Relaxed point defects in Ba5Si8O21 (C2/c)

Each is one defect in a periodic cell, named by the atoms that it adds and removes. Nearby atoms may have rearranged, and its site needn't be the most stable one. Unless it was free, the lattice is the bulk crystal's, which may come from another functional.

Ni in place of one Si atom (Ba20NiO84Si31, charge -3, atomic moments summing to 1.1 μB), loosely relaxed in r2SCAN:
136
Lattice="0 -9.4117 0 -1.9562 0 13.7809 -16.4512 -2.3529 -0.018" pbc="T T T"
Ba -16.232 -11.634 0.053
O -15.059 -9.364 0.077
O -11.053 -7.181 0.136
O -11.126 -2.503 0.061
Ba -3.622 -7.207 0.807
O -15.028 -4.768 0.773
Ba -3.617 -2.485 0.782
O -8.62 -7.02 1.128
O -8.695 -2.358 1.132
Si -10.159 -7.378 1.448
Si -10.26 -2.638 1.397
Ba -7.356 -9.518 1.611
Ba -7.362 -4.791 1.586
O -2.224 -9.412 1.685
O -2.25 -4.683 1.654
Ni -14.991 -9.517 1.942
O -12.641 -9.325 1.965
O -10.308 -4.197 1.981
O -10.05 -8.88 2.144
O -12.815 -4.972 2.095
Si -14.462 -5.124 2.209
O -15.036 -11.434 2.39
O -5.799 -6.975 2.491
O -5.807 -2.279 2.487
O -14.816 -6.674 2.589
O -10.768 -6.538 2.749
O -10.848 -1.821 2.693
Si -11.39 -9.653 2.84
Si -11.394 -5.033 2.885
Si -2.055 -5.076 3.177
Si -2.067 -0.408 3.206
O -2.532 -6.644 3.364
O -2.627 -1.953 3.358
O -14.947 -4.315 3.542
Si -15.412 -2.722 3.749
O -15.078 -9.022 3.832
Si -15.42 -7.475 3.905
O -0.613 -4.844 3.869
O -0.623 -0.399 3.934
Si -5.991 -7.309 4.022
Si -6.012 -2.613 4.019
O -6.485 -8.857 4.203
O -3.057 -4.313 4.247
O -6.531 -4.154 4.18
O -3.004 -8.99 4.278
O -11.396 -9.403 4.432
O -11.474 -4.642 4.416
Si -3.054 -7.416 4.706
Si -3.098 -2.751 4.705
O -7.154 -6.498 4.849
O -7.167 -1.78 4.834
O -4.647 -7.082 4.929
O -4.685 -2.412 4.952
O -14.907 -2.362 5.231
Ba -10.049 -2.388 5.231
Ba -10.032 -7.179 5.267
O -14.972 -6.887 5.334
Si -7.087 -9.674 5.518
Si -7.123 -4.966 5.501
O -8.654 -4.62 5.804
Ba -13.636 -9.476 5.94
O -8.611 -9.323 5.85
Ba -13.634 -4.711 6.045
O -2.32 -7.09 6.067
O -2.345 -2.427 6.057
Ba -17.313 -2.353 6.719
O -6.151 -9.552 6.813
Ba -17.319 -7.066 6.761
O -6.191 -4.826 6.799
O -12.145 -6.93 6.928
O -12.154 -2.281 6.935
O -16.103 -9.479 7.634
O -16.089 -4.749 7.588
Ba -4.664 -6.923 7.695
Ba -4.641 -2.22 7.72
O -9.726 -2.334 8.042
O -9.727 -7.032 8.054
Si -11.29 -6.728 8.257
Si -11.289 -2.035 8.251
O -3.123 -9.422 8.485
Ba -8.395 -9.292 8.512
O -3.143 -4.738 8.515
Ba -8.398 -4.574 8.485
O -11.33 -9.872 8.785
O -11.347 -5.163 8.825
O -13.839 -9.238 8.916
O -13.865 -4.498 8.928
Si -15.463 -9.083 9.025
Si -15.497 -4.347 8.996
O -6.854 -7.106 9.301
O -15.856 -2.781 9.31
O -6.824 -2.407 9.324
O -15.802 -7.509 9.353
O -11.922 -7.524 9.567
O -11.917 -2.814 9.581
Si -12.428 -9.079 9.72
Si -12.452 -4.359 9.738
Si -3.011 -9.049 10.023
Si -3.002 -4.368 10.051
O -3.518 -7.495 10.217
O -3.454 -2.8 10.244
O -16.046 -5.14 10.308
O -15.97 -9.869 10.362
Si -16.361 -11.427 10.681
O -1.542 -9.183 10.698
Si -16.348 -6.709 10.68
O -1.524 -4.555 10.707
Si -7.03 -6.794 10.842
Si -6.978 -2.088 10.867
O -7.517 -5.247 11.037
O -4.009 -0.453 11.027
O -7.465 -9.952 11.059
O -4.001 -5.158 11.079
O -12.44 -9.467 11.247
O -12.515 -4.751 11.266
O -8.193 -7.626 11.646
Si -4.087 -6.72 11.551
Si -4.023 -1.995 11.565
O -5.684 -7.042 11.723
O -8.152 -2.902 11.673
O -5.623 -2.348 11.739
O -15.739 -7.034 12.09
O -15.78 -2.519 12.052
Ba -11.043 -6.999 12.167
Ba -11.039 -2.26 12.16
Si -8.095 -9.132 12.362
Si -8.115 -4.423 12.351
O -9.649 -4.764 12.647
O -9.62 -9.498 12.672
O -3.422 -7.042 12.936
O -3.321 -2.269 12.943
Ba -14.604 -4.707 13.051
Ba -14.618 -9.414 13.177
O -7.183 -4.542 13.647
O -7.161 -9.227 13.656
Ba -18.256 -7.226 13.752

Ni in place of one Si atom (Ba20NiO84Si31, charge -1, atomic moments summing to 2.8 μB), loosely relaxed in r2SCAN:
136
Lattice="0 -9.4117 0 -1.9562 0 13.7809 -16.4512 -2.3529 -0.018" pbc="T T T"
O -11.156 -2.42 0.047
O -11.112 -7.208 0.095
O -15.13 -9.321 0.497
Ba -3.678 -7.188 0.786
O -15.109 -4.751 0.773
Ba -3.691 -2.46 0.782
O -8.674 -7.025 1.127
O -8.72 -2.381 1.125
Si -10.214 -7.373 1.411
Si -10.284 -2.65 1.37
Ba -7.384 -9.526 1.619
O -2.147 -9.369 1.637
Ba -7.379 -4.804 1.601
O -2.165 -4.654 1.615
O -12.675 -9.446 1.943
O -10.383 -4.224 1.899
Ni -14.5 -9.689 2.091
O -10.158 -8.905 2.056
O -12.873 -4.968 2.076
Si -14.505 -5.129 2.189
O -14.949 -11.475 2.387
O -5.82 -6.989 2.465
O -14.851 -6.694 2.543
O -5.835 -2.277 2.469
O -10.852 -6.563 2.715
O -10.862 -1.854 2.698
Si -11.378 -9.703 2.85
Si -11.438 -5.04 2.854
Si -2.063 -5.05 3.146
Si -2.054 -0.372 3.163
O -2.537 -6.617 3.32
O -2.59 -1.919 3.322
O -15.014 -4.343 3.528
O -15.099 -9.012 3.716
Si -15.405 -2.749 3.77
Si -15.431 -7.444 3.892
O -0.614 -4.88 3.86
O -0.6 -0.317 3.888
Si -6 -7.309 4.003
Si -6.019 -2.603 4.006
O -3.004 -8.963 4.22
O -6.497 -8.855 4.191
O -3.055 -4.269 4.195
O -6.522 -4.147 4.181
O -11.475 -9.384 4.406
O -11.501 -4.633 4.381
Si -3.058 -7.395 4.669
Si -3.091 -2.708 4.669
O -7.162 -6.492 4.826
O -7.175 -1.779 4.829
O -4.649 -7.069 4.896
O -4.676 -2.373 4.913
O -14.861 -2.35 5.213
Ba -10.022 -7.144 5.259
O -14.93 -6.943 5.318
Ba -10.027 -2.411 5.252
Si -7.111 -9.667 5.502
Si -7.124 -4.966 5.493
O -8.644 -9.324 5.812
O -8.66 -4.63 5.794
Ba -13.63 -9.463 6.031
O -2.306 -7.079 6.024
O -2.326 -2.403 6.02
Ba -13.607 -4.729 6.073
Ba -17.352 -2.361 6.74
O -6.182 -9.539 6.803
Ba -17.358 -7.064 6.776
O -6.199 -4.834 6.796
O -12.149 -6.948 6.944
O -12.163 -2.269 6.955
O -16.1 -4.757 7.642
O -16.104 -9.486 7.656
Ba -4.677 -6.938 7.679
Ba -4.675 -2.219 7.692
O -9.722 -7.046 8.046
O -9.727 -2.345 8.04
Si -11.28 -6.741 8.268
Si -11.284 -2.043 8.27
O -3.118 -9.432 8.486
Ba -8.372 -9.297 8.507
O -3.136 -4.751 8.514
Ba -8.377 -4.589 8.502
O -11.33 -9.885 8.82
O -11.332 -5.177 8.839
O -13.842 -9.227 8.929
O -13.841 -4.5 8.922
Si -15.467 -9.082 9.044
Si -15.468 -4.357 9.033
O -6.824 -7.128 9.343
O -6.818 -2.417 9.342
O -15.814 -7.513 9.387
O -15.824 -2.794 9.373
O -11.908 -7.532 9.587
O -11.904 -2.826 9.6
Si -12.427 -9.079 9.738
Si -12.433 -4.371 9.749
Si -3.017 -9.04 10.018
Si -3.013 -4.344 10.039
O -3.5 -7.48 10.21
O -3.498 -2.785 10.215
O -15.956 -9.866 10.397
O -15.95 -5.147 10.38
Si -16.369 -11.423 10.707
O -1.546 -9.174 10.704
Si -16.35 -6.703 10.705
O -1.529 -4.46 10.707
Si -6.985 -6.798 10.881
Si -6.979 -2.09 10.881
O -7.478 -9.956 11.066
O -7.481 -5.251 11.06
O -3.95 -5.141 11.122
O -3.994 -0.434 11.054
O -12.482 -9.466 11.269
O -12.52 -4.763 11.278
Si -4.034 -6.714 11.563
Si -4.033 -1.988 11.551
O -8.135 -7.616 11.719
O -8.136 -2.908 11.708
O -5.629 -7.029 11.763
O -5.623 -2.328 11.766
O -15.817 -7.088 12.139
O -15.839 -2.449 12.129
Ba -10.985 -6.991 12.164
Ba -10.982 -2.273 12.157
Si -8.085 -9.145 12.381
Si -8.095 -4.436 12.37
O -9.622 -9.484 12.679
O -9.633 -4.774 12.657
O -3.31 -7.042 12.925
O -3.285 -2.29 12.909
Ba -14.578 -9.387 13.027
Ba -14.572 -4.69 13.051
O -7.157 -9.287 13.68
Ba -18.351 -7.053 13.67
O -7.174 -4.564 13.675
Ba -18.293 -2.349 13.739

Ni in place of one Si atom (Ba20NiO84Si31, charge +1, atomic moments summing to 2.7 μB), loosely relaxed in r2SCAN:
136
Lattice="0 -9.4117 0 -1.9562 0 13.7809 -16.4512 -2.3529 -0.018" pbc="T T T"
O -11.217 -2.504 0.048
O -11.29 -7.101 0.072
Ba -0.066 -4.73 0.068
O -15.164 -9.382 0.796
Ba -3.755 -7.134 0.797
O -15.153 -4.765 0.843
Ba -3.786 -2.391 0.761
O -8.833 -7.003 1.125
O -8.771 -2.289 1.092
Si -10.387 -7.309 1.38
Si -10.312 -2.644 1.361
Ba -7.413 -9.466 1.618
O -2.209 -9.38 1.647
Ba -7.419 -4.795 1.607
O -2.563 -4.673 1.623
O -12.887 -9.63 2.019
O -10.409 -8.866 1.964
O -12.829 -4.682 2.028
O -10.288 -4.172 2.026
Si -14.507 -9.796 2.169
Si -14.419 -5.044 2.214
O -14.843 -11.356 2.531
O -5.911 -7.005 2.453
O -5.891 -2.252 2.494
O -14.448 -6.616 2.676
O -11.002 -6.518 2.703
O -10.923 -1.834 2.675
Si -11.488 -9.721 2.852
Si -11.457 -4.955 2.877
O -16.886 -7.281 3.094
Si -2.058 -5.07 3.068
Si -2.071 -0.368 3.173
O -2.463 -6.631 3.374
O -2.531 -1.936 3.357
O -14.947 -8.999 3.532
O -14.999 -4.282 3.55
Si -15.398 -7.432 3.727
O -0.584 -0.239 3.841
Si -15.414 -2.722 3.857
Si -6.023 -7.331 3.998
Si -5.995 -2.649 4.019
O -3.013 -8.978 4.245
O -6.507 -8.884 4.192
O -6.572 -4.178 4.156
O -11.587 -9.376 4.396
O -11.574 -4.618 4.42
O -2.626 -4.285 4.39
Si -3.054 -7.409 4.693
Si -2.975 -2.717 4.726
O -4.651 -7.053 4.85
O -7.185 -6.533 4.844
O -4.6 -2.574 4.867
O -7.082 -1.83 4.942
Ba -9.961 -2.454 5.119
Ba -10.028 -7.154 5.224
O -15.237 -7.078 5.266
O -14.884 -2.313 5.295
Si -7.119 -9.679 5.513
Si -7.17 -4.992 5.468
O -8.678 -9.382 5.763
O -8.713 -4.658 5.756
Ba -13.747 -4.907 6.036
Ba -13.72 -9.383 6.054
O -2.332 -7.127 6.076
O -2.328 -2.299 6.106
O -6.23 -9.464 6.828
O -6.275 -4.839 6.785
Ba -1.044 -4.761 6.943
O -12.127 -2.512 6.949
Ba -0.988 -0.018 6.935
O -12.194 -6.968 6.967
Ba -4.79 -7.041 7.648
O -15.945 -9.373 7.743
O -16.142 -4.794 7.683
Ba -4.788 -2.32 7.657
O -9.637 -2.26 7.807
O -9.713 -7.014 7.942
Si -11.263 -6.744 8.254
Ni -11.244 -2.114 8.324
O -3.446 -9.51 8.483
Ba -8.339 -9.191 8.53
O -3.505 -4.797 8.481
Ba -8.33 -4.666 8.484
O -13.815 -4.691 8.817
O -13.577 -9.417 8.884
O -11.292 -5.184 8.87
Si -15.418 -4.418 9.038
Si -15.187 -9.093 9.107
O -10.991 -9.986 9.287
O -6.955 -2.368 9.338
O -6.879 -7.025 9.397
O -15.569 -2.84 9.414
O -11.785 -7.588 9.58
O -15.286 -7.539 9.604
Si -12.486 -4.455 9.735
O -12.128 -2.845 9.706
Si -12.285 -9.128 9.859
Si -3.016 -9.057 9.937
O -17.771 -6.9 9.862
Si -2.95 -4.403 9.909
O -17.852 -11.323 10.028
O -3.596 -7.55 10.225
O -3.365 -2.849 10.235
O -15.69 -9.906 10.438
O -15.882 -5.177 10.412
Si -16.331 -11.408 10.596
Si -16.319 -6.75 10.604
Si -6.967 -6.657 10.939
Si -6.967 -1.997 10.879
O -7.43 -9.845 11.061
O -7.538 -5.129 11.062
O -3.468 -5.196 11.243
O -3.536 -0.5 11.232
O -12.613 -4.849 11.261
O -12.549 -9.33 11.405
Si -3.934 -6.727 11.597
O -5.533 -2.205 11.637
Si -3.901 -2.062 11.569
O -8.037 -7.506 11.843
O -5.562 -6.741 11.759
O -8.073 -2.771 11.813
O -16.264 -7.126 12.14
O -16.185 -2.465 12.1
Ba -11.003 -2.17 12.147
Ba -11.01 -6.922 12.192
Si -8.056 -9.076 12.396
Si -8.137 -4.331 12.388
O -9.693 -4.637 12.63
O -9.608 -9.387 12.652
Ba -14.712 -9.29 13
O -3.307 -7.178 12.973
Ba -14.718 -4.637 12.983
O -3.31 -2.456 12.98
O -7.164 -9.305 13.709
O -7.25 -4.551 13.7
Ba -1.973 -0.046 13.774

K in place of one Ba atom (Ba19KO84Si32, charge -1), loosely relaxed in r2SCAN:
136
Lattice="0 -9.4117 0 -1.9562 0 13.7809 -16.4512 -2.3529 -0.018" pbc="T T T"
O -11.233 -7.168 0.03
O -11.237 -2.444 0.045
Ba -0.035 -4.732 0.103
Ba -0.038 -0.008 0.095
Ba -3.843 -7.067 0.752
O -15.119 -4.739 0.827
Ba -3.843 -2.367 0.753
O -15.122 -9.46 0.902
O -8.765 -7.007 1.028
O -8.771 -2.289 1.063
Si -10.305 -7.337 1.327
Si -10.315 -2.616 1.346
Ba -7.445 -9.48 1.593
O -2.588 -9.343 1.613
Ba -7.454 -4.784 1.586
O -2.599 -4.631 1.61
O -10.284 -8.886 1.936
O -12.788 -9.423 2.043
O -12.776 -4.774 1.96
O -10.282 -4.167 1.956
Si -14.371 -5.072 2.183
Si -14.378 -9.744 2.275
O -5.925 -6.992 2.472
O -5.915 -2.275 2.476
O -14.466 -6.639 2.622
O -14.439 -11.311 2.73
O -10.891 -6.532 2.654
O -10.926 -1.824 2.663
Si -11.407 -4.988 2.83
Si -11.395 -9.676 2.866
Si -2.049 -5.045 3.034
O -0.426 -4.964 3.005
O -16.862 -2.632 2.975
Si -2.039 -0.348 3.036
O -2.48 -6.598 3.349
O -2.472 -1.895 3.363
O -14.883 -4.284 3.516
O -14.925 -8.955 3.598
Si -15.414 -7.399 3.734
Si -15.413 -2.746 3.735
Si -5.996 -7.389 4.002
Si -5.992 -2.679 4.004
O -6.538 -8.928 4.15
O -6.537 -4.218 4.14
O -11.448 -9.345 4.401
O -2.538 -8.947 4.366
O -11.551 -4.643 4.363
O -2.563 -4.248 4.367
Si -2.941 -7.394 4.703
Si -2.94 -2.692 4.716
O -4.572 -7.292 4.8
O -4.571 -2.573 4.809
O -7.065 -6.572 4.937
O -7.062 -1.869 4.945
O -15.387 -6.883 5.221
Ba -10.095 -7.169 5.282
O -15.395 -2.417 5.273
Ba -10.075 -2.441 5.254
Si -7.126 -9.711 5.495
Si -7.132 -5.002 5.483
O -8.681 -4.698 5.739
O -8.673 -9.414 5.763
K -13.716 -9.631 6.063
O -2.339 -6.973 6.1
Ba -13.719 -4.75 6.087
O -2.333 -2.28 6.113
O -6.216 -9.484 6.793
O -6.227 -4.776 6.785
Ba -0.997 -9.384 7
Ba -17.43 -7.047 6.972
O -12.133 -6.702 6.964
O -12.174 -2.45 6.964
Ba -4.798 -7.031 7.638
Ba -4.794 -2.322 7.639
O -16.281 -9.406 7.844
O -16.094 -4.674 7.801
O -9.733 -7.122 8.028
O -9.729 -2.411 8.016
Si -11.269 -6.742 8.299
Si -11.295 -2.139 8.26
O -3.523 -9.464 8.526
Ba -8.422 -9.34 8.481
O -3.527 -4.756 8.515
Ba -8.387 -4.627 8.488
O -11.314 -9.984 8.823
O -13.828 -9.412 8.837
O -13.731 -4.691 8.929
Si -15.399 -9.089 9.109
O -11.186 -5.276 9.093
Si -15.325 -4.373 9.147
O -6.858 -7.112 9.365
O -6.857 -2.407 9.375
O -11.956 -7.625 9.523
O -15.45 -7.514 9.562
O -11.886 -2.894 9.62
O -15.398 -2.811 9.619
Si -12.455 -9.175 9.683
Si -12.387 -4.435 9.826
O -17.833 -11.532 9.989
Si -3.006 -9.061 9.964
O -17.857 -6.791 10.002
Si -3.028 -4.348 9.958
O -3.42 -7.503 10.272
O -3.455 -2.793 10.266
O -15.86 -9.857 10.498
O -15.85 -5.163 10.491
Si -16.354 -11.41 10.668
Si -16.364 -6.715 10.654
Si -6.95 -6.729 10.894
Si -6.955 -2.016 10.902
O -7.489 -9.885 11.047
O -7.461 -5.179 11.049
O -12.571 -9.504 11.234
O -3.599 -5.151 11.269
O -3.567 -0.443 11.283
O -12.576 -4.736 11.368
Si -3.921 -6.719 11.617
Si -3.923 -2.007 11.622
O -5.547 -6.89 11.726
O -5.552 -2.141 11.737
O -8.06 -7.527 11.801
O -8.051 -2.827 11.815
Ba -11.029 -6.95 12.077
Ba -11.012 -2.223 12.13
O -16.251 -7.138 12.176
O -16.256 -2.406 12.195
Si -8.114 -9.092 12.365
Si -8.106 -4.398 12.366
O -9.669 -9.395 12.602
O -9.659 -4.708 12.596
Ba -14.67 -9.328 13.005
O -3.286 -7.11 13.011
Ba -14.692 -4.602 12.986
O -3.293 -2.42 13.011
O -7.241 -9.301 13.689
O -7.237 -4.609 13.694

K in place of one Ba atom (Ba19KO84Si32, charge +1, atomic moments summing to 1.7 μB), loosely relaxed in r2SCAN:
136
Lattice="0 -9.4117 0 -1.9562 0 13.7809 -16.4512 -2.3529 -0.018" pbc="T T T"
Ba -0.009 -9.401 0.034
O -11.188 -7.224 0.122
O -11.282 -2.405 0.096
O -15.105 -9.449 0.823
Ba -3.762 -7.084 0.785
O -15.124 -4.639 0.787
Ba -3.72 -2.47 0.779
O -8.739 -7.03 1.144
O -8.836 -2.302 1.109
Si -10.281 -7.373 1.429
Si -10.381 -2.635 1.403
Ba -7.43 -9.503 1.625
O -2.547 -9.372 1.589
Ba -7.399 -4.811 1.603
O -2.186 -4.668 1.617
O -10.382 -4.196 1.947
O -12.787 -9.387 2.043
O -12.856 -4.959 2.015
O -10.247 -8.902 2.082
Si -14.384 -9.737 2.202
Si -14.482 -5.069 2.165
O -5.914 -2.33 2.401
O -5.872 -6.966 2.504
O -14.862 -6.625 2.511
O -14.425 -11.309 2.655
O -10.885 -6.555 2.734
O -10.987 -1.841 2.718
Si -11.433 -9.683 2.912
Si -11.464 -5.029 2.863
O -16.854 -2.593 3.034
Si -2.024 -0.359 3.03
Si -2.066 -5.06 3.148
O -2.545 -6.622 3.33
O -2.457 -1.913 3.335
O -14.977 -8.973 3.529
O -14.9 -4.27 3.533
Si -15.373 -2.707 3.715
Si -15.41 -7.42 3.835
O -0.582 -4.952 3.817
Si -5.978 -7.363 4.032
Si -6.018 -2.635 3.954
O -6.571 -8.887 4.154
O -6.46 -4.195 4.173
O -3.012 -4.246 4.207
O -2.57 -8.977 4.354
O -11.559 -4.628 4.387
O -11.553 -9.365 4.455
Si -2.95 -7.422 4.703
Si -3.058 -2.675 4.659
O -4.656 -2.314 4.804
O -7.209 -1.833 4.755
O -4.574 -7.32 4.864
O -7.04 -6.534 4.966
O -15.259 -2.314 5.246
Ba -9.989 -7.127 5.264
O -14.901 -7.013 5.277
Ba -10.064 -2.468 5.297
Si -7.175 -9.733 5.442
Si -7.068 -4.963 5.515
O -8.712 -9.393 5.749
O -8.622 -4.655 5.767
O -2.343 -2.389 6.041
Ba -13.699 -9.526 6.104
O -2.299 -6.984 6.074
Ba -13.658 -4.729 6.103
O -6.281 -9.615 6.762
Ba -17.389 -7.047 6.825
O -6.159 -4.74 6.817
Ba -1.005 -0.02 6.935
O -12.095 -6.831 6.972
O -12.249 -2.299 6.965
O -16.097 -9.508 7.682
Ba -4.705 -6.946 7.66
O -16.074 -4.679 7.715
Ba -4.763 -2.315 7.658
O -9.676 -7.048 7.989
O -9.804 -2.384 8.021
Si -11.214 -6.698 8.304
Si -11.361 -2.079 8.29
O -3.492 -9.464 8.486
Ba -8.412 -9.348 8.47
O -3.149 -4.744 8.515
Ba -8.357 -4.562 8.512
O -11.381 -9.917 8.815
O -13.83 -9.09 8.888
O -13.748 -4.76 8.925
O -11.188 -5.182 8.974
Si -15.457 -9.051 9.052
Si -15.341 -4.4 9.092
O -6.841 -7.121 9.294
O -15.9 -7.511 9.393
O -6.86 -2.416 9.391
O -11.813 -7.544 9.579
O -11.992 -2.853 9.603
O -15.374 -2.833 9.554
Si -12.427 -9.055 9.732
Si -12.396 -4.418 9.801
O -17.794 -11.521 9.917
Si -2.965 -9.056 9.921
Si -3.06 -4.353 10.048
O -3.402 -7.505 10.233
O -3.563 -2.798 10.228
O -15.828 -9.864 10.426
O -15.942 -5.164 10.416
Si -16.316 -11.423 10.608
Si -16.41 -6.706 10.724
O -1.584 -4.437 10.744
Si -6.957 -6.802 10.837
Si -6.968 -2.035 10.921
O -7.614 -9.945 11.04
O -7.357 -5.229 11.06
O -4.004 -5.184 11.098
O -12.549 -9.383 11.271
O -12.547 -4.802 11.33
O -3.492 -0.439 11.254
O -8.172 -7.566 11.641
Si -4.02 -6.755 11.555
Si -3.935 -1.979 11.596
O -5.611 -7.15 11.708
O -5.563 -2.013 11.754
O -7.986 -2.904 11.86
O -16.218 -2.406 12.139
K -11 -2.264 12.084
O -15.89 -7.12 12.161
Ba -11.081 -6.947 12.169
Si -8.172 -9.073 12.311
Si -7.994 -4.465 12.381
O -9.702 -9.378 12.69
O -9.521 -4.856 12.68
O -3.306 -7.027 12.942
Ba -14.603 -9.37 12.979
Ba -14.665 -4.64 12.966
O -3.306 -2.436 12.972
O -7.299 -9.225 13.647
Ba -18.364 -7.079 13.719
O -7.114 -4.684 13.71

K in place of one Ba atom (Ba19KO84Si32, atomic moments summing to 0.8 μB), loosely relaxed in r2SCAN:
136
Lattice="0 -9.4117 0 -1.9562 0 13.7809 -16.4512 -2.3529 -0.018" pbc="T T T"
Ba -0.014 -9.398 0.04
O -11.184 -7.215 0.122
O -11.308 -2.401 0.103
O -15.117 -9.451 0.83
Ba -3.784 -7.091 0.775
O -15.126 -4.64 0.792
Ba -3.738 -2.461 0.766
O -8.734 -7.028 1.148
O -8.831 -2.307 1.134
Si -10.276 -7.366 1.429
Si -10.38 -2.626 1.387
Ba -7.433 -9.517 1.601
O -2.544 -9.37 1.588
Ba -7.418 -4.787 1.584
O -2.18 -4.662 1.618
O -10.391 -4.192 1.936
O -12.793 -9.389 2.038
O -12.86 -4.965 2.02
O -10.255 -8.901 2.075
Si -14.387 -9.74 2.203
Si -14.484 -5.071 2.17
O -5.899 -2.322 2.412
O -5.868 -6.956 2.507
O -14.873 -6.626 2.514
O -14.427 -11.311 2.657
O -10.883 -6.55 2.738
O -10.987 -1.838 2.715
Si -11.436 -9.683 2.908
Si -11.461 -5.025 2.862
O -16.851 -2.604 3.028
Si -2.024 -0.363 3.027
Si -2.068 -5.063 3.146
O -2.549 -6.624 3.327
O -2.462 -1.915 3.332
O -14.975 -8.974 3.532
O -14.9 -4.272 3.538
Si -15.374 -2.709 3.719
Si -15.415 -7.423 3.839
O -0.59 -4.96 3.828
Si -5.983 -7.367 4.03
Si -6.016 -2.628 3.963
O -6.581 -8.886 4.154
O -6.459 -4.189 4.173
O -3.014 -4.249 4.206
O -11.567 -9.36 4.449
O -2.562 -8.979 4.353
O -11.561 -4.615 4.384
Si -2.952 -7.425 4.7
Si -3.056 -2.678 4.66
O -4.65 -2.317 4.815
O -7.199 -1.834 4.775
O -4.575 -7.326 4.862
O -7.033 -6.53 4.972
O -15.267 -2.305 5.245
Ba -9.996 -7.13 5.266
O -14.906 -7.015 5.28
Ba -10.061 -2.455 5.289
Si -7.181 -9.724 5.456
Si -7.065 -4.958 5.515
O -8.722 -9.398 5.748
O -8.618 -4.648 5.769
O -2.333 -2.392 6.038
Ba -13.681 -9.516 6.107
O -2.301 -6.986 6.071
Ba -13.641 -4.744 6.11
O -6.277 -9.606 6.769
Ba -17.39 -7.04 6.826
O -6.158 -4.73 6.818
Ba -1.006 -0.026 6.937
O -12.104 -6.838 6.958
O -12.252 -2.308 6.962
O -16.105 -9.501 7.683
Ba -4.719 -6.96 7.656
O -16.085 -4.677 7.722
Ba -4.773 -2.299 7.656
O -9.667 -7.045 7.991
O -9.804 -2.387 8.02
Si -11.21 -6.709 8.279
Si -11.361 -2.088 8.286
O -3.497 -9.459 8.486
Ba -8.418 -9.339 8.479
O -3.145 -4.753 8.518
Ba -8.374 -4.574 8.524
O -11.391 -9.923 8.809
O -13.836 -9.092 8.878
O -11.198 -5.185 8.95
O -13.754 -4.755 8.917
Si -15.459 -9.048 9.053
Si -15.344 -4.397 9.093
O -6.82 -7.129 9.304
O -15.903 -7.507 9.395
O -6.853 -2.428 9.396
O -11.81 -7.547 9.567
O -11.988 -2.862 9.604
O -15.377 -2.828 9.552
Si -12.433 -9.051 9.726
Si -12.396 -4.429 9.793
O -17.794 -11.512 9.905
Si -2.967 -9.051 9.919
Si -3.054 -4.35 10.046
O -3.405 -7.501 10.231
O -3.555 -2.794 10.223
O -15.833 -9.86 10.425
O -15.937 -5.161 10.421
Si -16.32 -11.419 10.606
Si -16.404 -6.702 10.731
O -1.582 -4.429 10.748
Si -6.95 -6.807 10.845
Si -6.97 -2.039 10.924
O -7.613 -9.951 11.047
O -7.357 -5.235 11.06
O -3.998 -5.178 11.098
O -12.57 -9.378 11.262
O -12.554 -4.822 11.317
O -3.486 -0.437 11.253
Si -4.014 -6.748 11.557
Si -3.931 -1.977 11.592
O -8.154 -7.573 11.655
O -5.601 -7.141 11.719
O -5.556 -2.015 11.749
O -7.976 -2.91 11.871
O -16.229 -2.41 12.134
K -11 -2.253 12.104
O -15.887 -7.12 12.166
Ba -11.056 -6.96 12.155
Si -8.174 -9.084 12.332
Si -7.995 -4.476 12.391
O -9.708 -9.369 12.684
O -9.52 -4.862 12.675
O -3.29 -7.023 12.937
Ba -14.585 -9.381 12.975
Ba -14.633 -4.631 12.976
O -3.301 -2.433 12.968
O -7.273 -9.235 13.649
Ba -18.362 -7.082 13.716
O -7.097 -4.687 13.71
